Relaxed structures from a DFT study of Y on Si's site in Si (Fd-3m)

They can include metastable forms and reference structures, such as a clean host or a free molecule. Learned potentials proposed many of the starting structures, and made any amorphous part.

A periodic cell (Si255Y, charge +1), relaxed in DD-r2SCAN (8.5% exact exchange):
256
Lattice="-10.8755 10.8755 10.8755 10.8755 -10.8755 10.8755 10.8755 10.8755 -10.8755" pbc="T T T"
Si 9.54 9.52 -9.511
Si 8.171 10.875 -8.156
Si 10.902 8.182 -8.132
Si 9.528 6.804 -6.801
Si 14.919 6.781 -6.777
Si 6.807 9.517 -6.798
Si 5.44 5.44 -5.439
Si 10.873 5.438 -5.433
Si 13.549 8.149 -5.43
Si 8.166 8.158 -5.438
Si 5.443 10.872 -5.441
Si 9.512 4.078 -4.077
Si 14.949 4.071 -4.072
Si 6.8 6.8 -4.081
Si 12.235 6.775 -4.056
Si 4.081 9.517 -4.081
Si 9.528 9.521 -4.085
Si 6.807 12.23 -4.084
Si 10.868 2.721 -2.713
Si 16.316 2.717 -2.716
Si 8.153 5.438 -2.719
Si 13.593 5.423 -2.704
Si 5.44 8.158 -2.721
Si 10.873 8.153 -2.719
Si 8.162 10.871 -2.723
Si 5.439 13.583 -2.728
Si 4.044 1.379 -1.375
Si 9.505 1.358 -1.355
Si 14.956 1.359 -1.355
Si 6.78 4.084 -1.365
Si 4.073 6.804 -1.365
Si 9.512 6.796 -1.359
Si 14.949 6.791 -1.352
Si 6.799 9.518 -1.363
Si 12.227 9.509 -1.353
Si 4.078 12.23 -1.364
Si 9.507 12.232 -1.352
Si 6.796 14.944 -1.366
Si 4.07 17.602 -1.429
Si 12.233 4.068 -1.349
Si 2.604 18.905 -0.127
Si 0.026 0.024 0.026
Si 10.874 0.005 0
Si 16.319 0.003 0.004
Si 2.673 2.726 -0.007
Si 8.132 2.723 -0.004
Si 13.596 2.714 0.005
Si 5.432 5.446 -0.001
Si 10.868 5.432 -0.002
Si 2.713 8.16 -0.005
Si 8.155 8.16 -0.002
Si 13.588 8.151 0.004
Si 0.003 10.873 0.006
Si 5.437 10.873 -0.004
Si 2.717 13.586 -0.005
Si 8.149 13.589 0.004
Si 5.426 16.296 -0.009
Si 4.044 4.095 1.34
Si 14.96 -1.352 1.368
Si 1.435 1.32 1.399
Si 6.789 1.34 1.379
Si 12.236 1.357 1.362
Si 17.683 1.358 1.361
Si -1.347 4.071 1.365
Si 9.505 4.074 1.361
Si 14.956 4.075 1.361
Si 1.352 6.803 1.353
Si 6.792 6.806 1.356
Si 12.228 6.79 1.361
Si -1.362 9.516 1.361
Si 4.073 9.518 1.354
Si 9.513 9.517 1.36
Si 1.36 12.234 1.363
Si 6.791 12.231 1.362
Si 4.074 14.941 1.359
Si 1.325 17.643 1.379
Si 10.874 -2.72 2.725
Si 16.319 -2.716 2.722
Y 3.588 0 2.719
Si 8.173 0 2.719
Si 13.594 0 2.719
Si 0.027 2.693 2.695
Si 10.874 2.719 2.714
Si 16.319 2.715 2.716
Si 5.458 2.788 2.709
Si -2.713 5.433 2.715
Si 13.594 5.434 2.715
Si 2.713 5.455 2.723
Si 8.17 5.464 2.71
Si -0.002 8.159 2.72
Si 5.433 8.163 2.716
Si 10.879 8.162 2.717
Si -2.721 10.875 2.719
Si 2.72 10.875 2.719
Si 8.155 10.875 2.719
Si -0.002 13.592 2.718
Si 5.433 13.587 2.722
Si -2.713 16.318 2.724
Si 2.713 16.296 2.715
Si 1.435 -1.32 4.039
Si 9.505 -4.074 4.078
Si 14.956 -4.075 4.078
Si 12.236 -1.358 4.077
Si 6.789 -1.34 4.06
Si -1.335 1.355 4.074
Si 9.524 1.364 4.083
Si 14.96 1.351 4.071
Si -4.069 4.072 4.074
Si 1.325 4.108 4.059
Si 6.83 4.121 4.099
Si 12.234 4.076 4.074
Si -1.369 6.804 4.076
Si 4.074 6.81 4.08
Si 9.521 6.811 4.082
Si 14.954 6.792 4.074
Si 1.36 9.517 4.076
Si 6.791 9.52 4.077
Si -1.362 12.234 4.078
Si 4.073 12.233 4.085
Si 9.513 12.234 4.078
Si 1.352 14.948 4.085
Si 6.792 14.944 4.082
Si -4.077 14.958 4.077
Si 4.378 1.827 4.546
Si 10.868 -5.432 5.44
Si 8.132 -2.724 5.443
Si 13.596 -2.714 5.433
Si 0.027 -0.025 5.413
Si 10.874 -0.006 5.439
Si -2.707 2.71 5.43
Si 8.164 2.721 5.441
Si 13.589 2.7 5.419
Si 10.872 5.436 5.43
Si 16.315 5.428 5.427
Si -0.015 5.455 5.445
Si 5.426 5.455 5.448
Si -2.727 8.16 5.433
Si 2.717 8.165 5.444
Si 8.149 8.162 5.434
Si 13.592 8.151 5.43
Si 0.003 10.878 5.433
Si 5.437 10.877 5.442
Si 10.873 10.875 5.436
Si -2.72 13.597 5.435
Si 2.713 13.591 5.444
Si 8.155 13.591 5.441
Si 5.431 16.305 5.439
Si 5.458 -0.011 5.508
Si 2.605 2.846 5.565
Si 9.512 -6.797 6.797
Si 14.949 -6.791 6.791
Si 6.78 -4.084 6.803
Si 12.233 -4.068 6.787
Si 4.044 -1.379 6.814
Si 9.505 -1.358 6.793
Si 1.325 1.34 6.828
Si 6.83 1.38 6.84
Si 12.234 1.355 6.795
Si 14.96 4.046 6.766
Si -1.364 4.077 6.797
Si 9.519 4.084 6.803
Si -4.08 6.79 6.788
Si 1.355 6.808 6.802
Si 6.796 6.807 6.804
Si 12.231 6.793 6.786
Si -1.354 9.513 6.784
Si 4.078 9.521 6.803
Si 9.507 9.519 6.79
Si -4.084 12.238 6.788
Si 1.352 12.233 6.804
Si 6.799 12.233 6.802
Si 4.07 4.149 6.868
Si 13.593 -5.423 8.142
Si 13.579 5.384 8.103
Si -5.449 8.147 8.14
Si 10.86 8.15 8.14
Si -2.705 10.884 8.13
Si -5.444 13.595 8.149
Si 10.873 -8.153 8.158
Si 8.153 -5.439 8.158
Si 5.432 -2.72 8.165
Si 10.868 -2.721 8.152
Si 2.713 0.004 8.174
Si 8.17 -0.009 8.184
Si 13.594 -0.004 8.153
Si -0.015 2.725 8.174
Si 5.426 2.728 8.174
Si 10.872 2.711 8.155
Si -2.725 5.436 8.155
Si 8.151 5.439 8.159
Si 2.704 5.491 8.211
Si -0.004 8.165 8.159
Si 5.439 8.168 8.167
Si 2.718 10.879 8.161
Si 8.162 10.88 8.162
Si 9.528 -9.521 9.524
Si 6.8 -6.8 9.52
Si 12.235 -6.775 9.495
Si 9.512 -4.078 9.516
Si 6.792 -1.363 9.526
Si 12.228 -1.358 9.51
Si 4.074 1.36 9.53
Si 9.521 1.362 9.531
Si 1.355 4.083 9.528
Si 6.796 4.085 9.526
Si 12.231 4.067 9.512
Si -1.357 6.791 9.511
Si 4.085 6.829 9.549
Si 9.512 6.798 9.518
Si -4.045 9.495 9.474
Si 1.358 9.521 9.519
Si 6.807 9.521 9.523
Si 12.2 9.535 9.487
Si -5.418 10.886 10.807
Si 8.166 -8.158 10.877
Si 5.44 -5.441 10.878
Si 10.873 -5.439 10.872
Si 8.155 -2.722 10.879
Si -0.002 0.001 10.878
Si 5.433 -0.003 10.883
Si 2.717 2.724 10.884
Si 8.149 2.715 10.881
Si -0.004 5.439 10.884
Si 5.439 5.447 10.887
Si 10.86 5.421 10.87
Si -2.711 8.154 10.874
Si 2.714 8.176 10.895
Si 8.168 8.165 10.884
Si -6.497 9.049 11.768
Si 6.799 -4.083 12.237
Si 4.073 -1.366 12.237
Si 1.36 1.357 12.237
Si 6.791 1.357 12.24
Si -1.354 4.064 12.232
Si 4.078 4.084 12.24
Si 9.507 4.071 12.238
Si -4.045 6.755 12.215
Si 1.358 6.799 12.24
Si 6.807 6.803 12.241
Si -1.352 9.512 12.231
Si 5.437 -2.723 13.593
Si 2.72 0 13.595
Si 0.003 2.713 13.598
Si 5.437 2.723 13.597
Si -2.705 5.411 13.604
Si 2.718 5.442 13.599
Si -5.418 8.087 13.606
Si 1.36 -1.357 14.953
Si 6.791 -1.358 14.95
Si 4.073 1.366 14.952
Si 1.352 4.085 14.953
Si 5.433 0.003 16.307
Si 2.713 2.724 16.31
Si 4.074 -1.36 17.66
Si 1.352 1.366 17.667
Si 2.713 -0.004 19.016

A periodic cell (Si255Y, net moment 1 μB), relaxed in DD-r2SCAN (8.5% exact exchange):
256
Lattice="-10.8755 10.8755 10.8755 10.8755 -10.8755 10.8755 10.8755 10.8755 -10.8755" pbc="T T T"
Si 9.528 9.516 -9.516
Si 8.165 10.875 -8.157
Si 10.864 8.154 -8.128
Si 14.918 6.785 -6.775
Si 6.803 9.516 -6.798
Si 5.439 5.438 -5.439
Si 10.871 5.438 -5.433
Si 8.161 8.157 -5.436
Si 13.552 8.153 -5.423
Si 5.441 10.873 -5.44
Si 9.512 4.076 -4.077
Si 14.951 4.074 -4.074
Si 6.797 6.799 -4.078
Si 12.236 6.776 -4.056
Si 4.08 9.516 -4.08
Si 9.525 9.523 -4.083
Si 6.804 12.231 -4.082
Si 10.871 2.72 -2.714
Si 16.315 2.717 -2.718
Si 8.153 5.437 -2.718
Si 13.593 5.423 -2.704
Si 5.437 8.156 -2.718
Si 10.873 8.154 -2.72
Si 8.159 10.871 -2.721
Si 5.439 13.586 -2.726
Si 4.042 1.381 -1.371
Si 9.509 1.36 -1.356
Si 14.954 1.358 -1.358
Si 6.786 4.083 -1.358
Si 4.076 6.799 -1.361
Si 9.513 6.797 -1.359
Si 14.951 6.795 -1.357
Si 6.798 9.517 -1.362
Si 12.232 9.514 -1.36
Si 4.078 12.231 -1.363
Si 9.509 12.234 -1.356
Si 6.793 14.949 -1.362
Si 4.055 17.622 -1.41
Si 12.235 4.069 -1.35
Si 2.627 18.953 -0.078
Si 10.874 0.003 -0.001
Si 16.316 0.002 0.002
Si 2.676 2.733 -0.003
Si 8.14 2.721 0.001
Si 13.595 2.713 0.005
Si 5.428 5.437 0.006
Si 10.872 5.434 -0.002
Si 2.715 8.156 -0.002
Si 8.154 8.157 -0.001
Si 13.59 8.154 0
Si 0.006 10.873 0.008
Si 5.437 10.873 -0.002
Si 10.873 10.875 -0.001
Si 2.717 13.588 -0.004
Si 8.151 13.59 0.002
Si 5.426 16.304 -0.005
Si 14.957 -1.353 1.367
Si 1.367 1.343 1.354
Si 6.789 1.369 1.396
Si 12.234 1.357 1.362
Si 17.679 1.358 1.36
Si -1.351 4.073 1.367
Si 4.062 4.075 1.358
Si 9.51 4.078 1.361
Si 14.955 4.076 1.36
Si 1.356 6.796 1.358
Si 6.794 6.799 1.358
Si 12.232 6.794 1.359
Si -1.361 9.514 1.36
Si 4.077 9.515 1.355
Si 9.515 9.516 1.358
Si 1.362 12.233 1.363
Si 6.793 12.232 1.361
Si 4.076 14.943 1.358
Si 1.328 17.653 1.386
Y 3.398 -0.249 2.467
Si 10.874 -2.72 2.722
Si 16.316 -2.718 2.721
Si 8.166 0.001 2.72
Si 13.594 0 2.719
Si 0.017 2.703 2.706
Si 10.873 2.719 2.716
Si 16.317 2.716 2.717
Si 2.714 5.44 2.723
Si 13.593 5.435 2.716
Si 8.172 5.461 2.718
Si -0.002 8.155 2.719
Si 5.434 8.157 2.718
Si 10.881 8.164 2.717
Si 2.722 10.874 2.716
Si 8.155 10.874 2.719
Si -0.001 13.593 2.718
Si 5.435 13.589 2.721
Si 2.715 16.299 2.717
Si 5.441 2.764 2.756
Si 9.509 -4.076 4.079
Si 14.954 -4.077 4.078
Si 1.369 -1.366 4.062
Si 12.234 -1.357 4.077
Si 6.789 -1.324 4.089
Si -1.344 1.356 4.075
Si 9.518 1.365 4.084
Si 14.957 1.352 4.072
Si -4.071 4.074 4.075
Si 1.342 4.089 4.077
Si 6.826 4.111 4.082
Si 12.233 4.076 4.075
Si -1.367 6.8 4.078
Si 4.076 6.799 4.079
Si 9.525 6.811 4.077
Si 14.954 6.793 4.075
Si 1.364 9.514 4.072
Si 6.793 9.516 4.076
Si -1.361 12.234 4.077
Si 4.073 12.233 4.08
Si 9.514 12.233 4.078
Si 1.352 14.95 4.085
Si 6.795 14.947 4.08
Si -1.374 17.659 4.076
Si 4.15 1.577 4.297
Si 10.871 -5.434 5.439
Si 8.14 -2.719 5.44
Si 13.595 -2.714 5.432
Si 0.018 -0.014 5.422
Si 10.873 -0.004 5.438
Si -2.711 2.713 5.432
Si 8.156 2.722 5.441
Si 13.591 2.702 5.422
Si -0.009 5.446 5.44
Si 5.434 5.444 5.443
Si 10.871 5.437 5.432
Si 16.315 5.43 5.429
Si -2.724 8.158 5.434
Si 2.717 8.157 5.44
Si 8.153 8.159 5.436
Si 13.592 8.152 5.432
Si 0.009 10.876 5.427
Si 5.432 10.874 5.435
Si 10.874 10.874 5.436
Si -2.721 13.596 5.435
Si 2.715 13.592 5.441
Si 8.155 13.591 5.439
Si 5.436 16.309 5.439
Si 5.441 0.037 5.483
Si 2.671 2.815 5.535
Si 9.512 -6.796 6.796
Si 14.951 -6.794 6.794
Si 6.786 -4.078 6.802
Si 12.235 -4.069 6.788
Si 4.063 -1.362 6.794
Si 9.51 -1.359 6.798
Si 1.342 1.358 6.808
Si 6.826 1.362 6.83
Si 12.233 1.356 6.796
Si -1.362 4.078 6.797
Si 9.516 4.08 6.799
Si 14.959 4.05 6.77
Si -4.082 6.794 6.793
Si 1.358 6.8 6.801
Si 6.796 6.802 6.8
Si 12.231 6.791 6.788
Si -1.345 9.512 6.778
Si 4.076 9.516 6.799
Si 9.51 9.517 6.793
Si -4.08 12.236 6.791
Si 1.355 12.233 6.801
Si 6.79 12.232 6.792
Si 4.072 4.132 6.852
Si 13.593 -5.424 8.143
Si 13.582 5.39 8.109
Si -5.45 8.151 8.148
Si 10.868 8.151 8.148
Si -2.691 10.882 8.122
Si 8.147 10.876 8.148
Si 10.871 -8.153 8.158
Si 8.153 -5.437 8.156
Si 5.428 -2.713 8.157
Si 10.871 -2.721 8.153
Si 2.714 0.004 8.159
Si 8.172 -0.002 8.18
Si 13.593 -0.004 8.154
Si -0.009 2.72 8.166
Si 5.434 2.724 8.163
Si 10.871 2.712 8.156
Si -2.723 5.437 8.156
Si 8.154 5.438 8.158
Si 2.716 5.477 8.197
Si 0 8.16 8.157
Si 5.437 8.162 8.162
Si 2.718 10.876 8.158
Si -5.44 13.595 8.154
Si 6.797 -6.798 9.518
Si 12.236 -6.776 9.495
Si 9.513 -4.079 9.516
Si 6.794 -1.361 9.519
Si 12.232 -1.36 9.514
Si 4.076 1.36 9.518
Si 9.525 1.358 9.531
Si 1.358 4.082 9.52
Si 6.796 4.08 9.521
Si 12.231 4.069 9.511
Si -1.359 6.795 9.514
Si 4.079 6.823 9.542
Si 9.512 6.798 9.518
Si -4.044 9.511 9.473
Si 1.358 9.519 9.518
Si 6.8 9.518 9.518
Si 12.203 9.542 9.497
Si 9.501 12.232 9.502
Si -5.39 10.917 10.809
Si 10.863 -10.848 10.873
Si 8.161 -8.155 10.876
Si 5.437 -5.438 10.876
Si 10.873 -5.439 10.874
Si 8.154 -2.72 10.876
Si 5.435 -0.002 10.876
Si 2.718 2.72 10.877
Si 8.153 2.716 10.878
Si 0 5.437 10.879
Si 5.437 5.442 10.881
Si 10.868 5.428 10.87
Si -2.715 8.156 10.876
Si 2.716 8.173 10.892
Si 8.16 8.162 10.881
Si -6.216 8.864 11.584
Si 6.797 -4.081 12.236
Si 4.077 -1.364 12.234
Si 1.364 1.353 12.233
Si 6.793 1.357 12.236
Si -1.345 4.058 12.231
Si 4.076 4.079 12.236
Si 9.51 4.073 12.236
Si -4.044 6.753 12.231
Si 1.358 6.799 12.238
Si 6.799 6.798 12.237
Si -1.355 9.514 12.234
Si 8.159 -5.44 13.59
Si 5.437 -2.721 13.592
Si 2.722 -0.003 13.593
Si 8.155 -0.001 13.593
Si 0.009 2.707 13.596
Si 5.432 2.716 13.594
Si -2.691 5.402 13.602
Si 2.718 5.439 13.596
Si 8.147 5.428 13.596
Si -5.391 8.089 13.637
Si 1.362 -1.356 14.952
Si 6.793 -1.358 14.951
Si 4.073 1.36 14.952
Si 1.355 4.082 14.953
Si 6.79 4.073 14.951
Si 5.435 0.002 16.309
Si 2.715 2.722 16.312
Si 4.076 -1.361 17.663
Si 1.352 1.365 17.669
Si 2.715 -0.003 19.019

A periodic cell (Si255Y, charge -1), relaxed in DD-r2SCAN (8.5% exact exchange):
256
Lattice="-10.8755 10.8755 10.8755 10.8755 -10.8755 10.8755 10.8755 10.8755 -10.8755" pbc="T T T"
Si 9.527 9.521 -9.512
Si 8.161 10.877 -8.155
Si 10.848 8.148 -8.114
Si 14.922 6.797 -6.77
Si 6.799 9.517 -6.796
Si 12.205 9.493 -6.767
Si 5.437 5.438 -5.439
Si 10.87 5.439 -5.433
Si 13.551 8.148 -5.41
Si 8.154 8.156 -5.433
Si 5.439 10.876 -5.438
Si 10.873 10.868 -5.435
Si 4.079 4.08 -4.08
Si 9.514 4.076 -4.077
Si 14.954 4.077 -4.076
Si 6.794 6.798 -4.075
Si 4.079 9.517 -4.079
Si 9.512 9.522 -4.074
Si 6.799 12.236 -4.077
Si 12.234 6.775 -4.049
Si 5.438 2.719 -2.718
Si 10.877 2.72 -2.715
Si 16.313 2.718 -2.719
Si 8.154 5.437 -2.717
Si 13.595 5.423 -2.702
Si 5.435 8.157 -2.715
Si 10.871 8.156 -2.716
Si 2.719 10.876 -2.719
Si 8.152 10.873 -2.714
Si 5.438 13.594 -2.721
Si 4.047 1.387 -1.36
Si 14.954 1.358 -1.358
Si 6.793 4.08 -1.355
Si 4.078 6.797 -1.358
Si 9.513 6.798 -1.357
Si 1.36 9.516 -1.358
Si 6.794 9.518 -1.356
Si 4.078 12.237 -1.36
Si 6.791 14.957 -1.354
Si 4.06 17.656 -1.377
Si 12.238 4.07 -1.349
Si 10.874 0.002 -0.002
Si 16.314 0.001 0.001
Si 5.476 0.06 -0.038
Si 2.676 2.746 -0.009
Si 8.156 2.719 -0.001
Si 13.595 2.713 0.008
Si 5.43 5.433 0.008
Si 10.877 5.438 0
Si 2.718 8.155 0.001
Si 8.153 8.157 0.002
Si 0.006 10.875 0.008
Si 5.436 10.877 0.001
Si 2.717 13.596 -0.002
Si 0 16.314 -0.001
Si 2.659 18.995 -0.037
Si 1.327 1.391 1.336
Si 6.797 1.387 1.39
Si 12.233 1.357 1.362
Si 17.675 1.36 1.36
Si -1.364 4.083 1.365
Si 4.074 4.067 1.364
Si 9.517 4.08 1.359
Si 14.954 4.078 1.361
Si 1.358 6.795 1.36
Si 6.795 6.797 1.36
Si 12.236 6.799 1.359
Si -1.36 9.515 1.361
Si 4.08 9.515 1.357
Si 9.516 9.517 1.358
Si 1.362 12.237 1.362
Si 6.797 12.237 1.36
Si 4.081 14.95 1.357
Si 1.332 17.673 1.391
Y 3.194 -0.471 2.244
Si 10.874 -2.72 2.72
Si 16.314 -2.717 2.72
Si 8.16 0 2.719
Si 13.594 -0.005 2.714
Si -0.004 2.722 2.711
Si 10.874 2.719 2.719
Si 16.315 2.719 2.719
Si 2.717 5.434 2.72
Si 13.594 5.438 2.719
Si 8.171 5.455 2.718
Si 0 8.155 2.719
Si 5.436 8.155 2.72
Si 10.881 8.164 2.718
Si -2.719 10.876 2.719
Si 2.723 10.876 2.714
Si 8.156 10.876 2.719
Si 0 13.596 2.719
Si 5.439 13.596 2.72
Si 2.719 16.31 2.718
Si 5.474 -2.756 2.779
Si 5.446 2.746 2.762
Si 14.954 -4.077 4.077
Si 12.233 -1.357 4.075
Si 6.797 -1.328 4.106
Si -1.353 1.36 4.079
Si 4.102 1.391 4.11
Si 9.513 1.363 4.082
Si 14.954 1.351 4.07
Si -4.076 4.08 4.079
Si 1.359 4.071 4.079
Si 6.819 4.107 4.079
Si 12.234 4.078 4.078
Si -1.361 6.795 4.079
Si 4.077 6.795 4.079
Si 9.525 6.808 4.075
Si -4.078 9.517 4.08
Si 1.368 9.515 4.07
Si 6.795 9.516 4.077
Si -1.36 12.236 4.078
Si 4.076 12.237 4.075
Si 1.356 14.957 4.082
Si -1.389 17.651 4.079
Si 5.438 -5.437 5.438
Si 10.877 -5.434 5.439
Si 8.156 -2.72 5.438
Si 13.595 -2.711 5.432
Si 10.874 0.001 5.438
Si -2.716 2.718 5.437
Si 2.726 2.722 5.441
Si 8.155 2.724 5.443
Si 13.594 2.706 5.425
Si -5.437 5.436 5.437
Si 0.001 5.435 5.437
Si 5.439 5.441 5.442
Si 10.874 5.442 5.436
Si -2.717 8.156 5.437
Si 2.718 8.155 5.438
Si 8.156 8.157 5.436
Si 13.593 8.155 5.439
Si -5.437 10.877 5.439
Si 0.013 10.876 5.424
Si 5.43 10.875 5.431
Si -2.723 13.596 5.436
Si 2.718 13.596 5.438
Si 8.153 13.593 5.439
Si 5.447 0.043 5.466
Si 9.514 -6.795 6.795
Si 6.793 -4.074 6.798
Si 12.238 -4.068 6.788
Si 4.074 -1.355 6.786
Si 9.517 -1.36 6.799
Si 1.359 1.36 6.79
Si 6.819 1.361 6.826
Si 12.234 1.359 6.797
Si -1.362 4.081 6.8
Si 4.072 4.083 6.802
Si 9.518 4.08 6.799
Si 14.955 4.058 6.777
Si -4.085 6.803 6.8
Si 1.358 6.795 6.798
Si 6.796 6.8 6.8
Si 12.235 6.793 6.796
Si -6.795 9.514 6.793
Si -1.339 9.515 6.776
Si 4.077 9.515 6.797
Si 9.514 9.515 6.796
Si -4.074 12.235 6.796
Si 1.359 12.236 6.797
Si 6.786 12.232 6.788
Si 13.595 -5.421 8.141
Si 13.595 5.407 8.126
Si -2.688 10.875 8.125
Si 8.14 10.875 8.141
Si 10.87 -8.151 8.158
Si 8.154 -5.435 8.156
Si 5.43 -2.711 8.152
Si 10.877 -2.719 8.157
Si 2.717 0.002 8.152
Si 8.172 0 8.173
Si 0.001 2.718 8.153
Si 5.439 2.724 8.16
Si 10.874 2.718 8.16
Si -2.723 5.442 8.16
Si 2.722 5.442 8.161
Si 8.157 5.44 8.159
Si -5.444 8.163 8.164
Si 0 8.156 8.155
Si 5.437 8.159 8.16
Si 10.875 8.156 8.157
Si 2.719 10.876 8.157
Si 6.794 -6.794 9.517
Si 12.234 -6.768 9.494
Si 4.078 -4.076 9.516
Si 9.513 -4.075 9.517
Si 1.358 -1.358 9.514
Si 6.795 -1.359 9.516
Si -1.361 1.36 9.514
Si 4.077 1.36 9.514
Si 9.525 1.357 9.527
Si 1.358 4.08 9.514
Si 6.796 4.082 9.519
Si 12.235 4.078 9.511
Si -1.362 6.803 9.522
Si 4.076 6.801 9.52
Si 9.515 6.801 9.52
Si -4.061 9.534 9.498
Si 1.358 9.517 9.515
Si 6.797 9.517 9.518
Si -1.359 12.235 9.511
Si 9.487 12.236 9.494
Si 10.847 -10.833 10.866
Si 8.153 -8.152 10.874
Si 5.435 -5.434 10.876
Si 10.871 -5.435 10.874
Si 2.718 -2.717 10.874
Si 8.153 -2.716 10.876
Si 0 0.001 10.874
Si 5.436 0.001 10.874
Si -2.718 2.719 10.875
Si 2.718 2.719 10.874
Si 8.156 2.718 10.876
Si -5.444 5.445 10.882
Si 0 5.436 10.875
Si 5.437 5.442 10.878
Si -2.726 8.163 10.881
Si 2.717 8.158 10.877
Si 8.161 8.164 10.883
Si -6.014 8.733 11.451
Si 6.793 -4.075 12.237
Si 4.08 -1.361 12.234
Si 1.367 1.351 12.234
Si 6.795 1.358 12.235
Si -1.339 4.058 12.234
Si 4.077 4.078 12.234
Si 9.514 4.077 12.234
Si 1.358 6.797 12.235
Si 6.797 6.799 12.235
Si -1.356 9.514 12.232
Si 4.079 9.514 12.233
Si -4.061 6.78 12.253
Si 8.152 -5.433 13.591
Si 5.436 -2.717 13.596
Si 2.723 -0.005 13.595
Si 0.013 2.706 13.594
Si 5.43 2.713 13.594
Si -2.688 5.407 13.594
Si 2.718 5.438 13.594
Si 8.14 5.423 13.594
Si 4.078 -4.079 14.955
Si 1.362 -1.357 14.955
Si -1.36 1.359 14.955
Si 4.075 1.357 14.955
Si -4.074 4.078 14.954
Si 1.359 4.078 14.955
Si 6.786 4.07 14.951
Si -1.359 6.793 14.954
Si 0 0.001 16.315
Si 2.718 2.719 16.315
Si 1.356 1.363 17.675
Si 2.719 0 19.029
Si 1.331 -1.328 20.391
